Relaxed structures: WTeSe on WSTe

In the stack, the two sheets are strained by up to about 3% to share a cell.

The stack (S7Se7Te14W14), relaxed in r2SCAN+rVV10:
42
Lattice="8.9564 0 0 -4.4782 7.7564 0 0 0 24.5729" pbc="T T F"
S 3.838 0.737 7.012
S 0.64 1.848 7.012
S 6.398 2.955 7.012
S 3.198 4.064 7.012
S 0 5.171 7.011
S -3.198 6.279 7.012
S 2.558 7.387 7.012
W 0 0 8.477
W 5.757 1.108 8.476
W 2.56 2.217 8.476
W -0.64 3.323 8.475
W 5.119 4.432 8.476
W 1.919 5.541 8.475
W -1.281 6.649 8.476
Te 3.838 0.74 10.362
Te 0.643 1.847 10.358
Te 6.398 2.952 10.361
Te 3.2 4.066 10.358
Te -0.002 5.17 10.353
Te -3.199 6.278 10.361
Te 2.557 7.389 10.36
Se 5.429 0.91 14.085
Se -0.334 2.018 14.09
Se 2.868 3.121 14.089
Se 6.066 4.234 14.087
Se 0.312 5.342 14.094
Se 3.51 6.447 14.087
Se -2.248 7.559 14.086
W 0.31 0.17 15.714
W 3.51 1.277 15.715
W 6.706 2.387 15.716
W 0.95 3.493 15.716
W 4.148 4.602 15.715
W -1.61 5.711 15.715
W 1.591 6.82 15.716
Te 5.428 0.909 17.587
Te -0.33 2.017 17.587
Te 2.869 3.125 17.587
Te 6.068 4.233 17.587
Te 0.31 5.341 17.587
Te 3.509 6.449 17.587
Te -2.249 7.557 17.587
